Relaxed crystal structures

NbTe2 (P63/mmc), relaxed in r2SCAN+rVV10:
{"group": "P6_3/mmc", "cell": {"a": 3.702, "c": 27.555}, "sites": [["Nb", "2a", 0, 0, 0], ["Nb", "2b", 0, 0, 0.25], ["Te", "4f", "1/3", "2/3", 0.0657], ["Te", "4f", "1/3", "2/3", 0.6841]]}
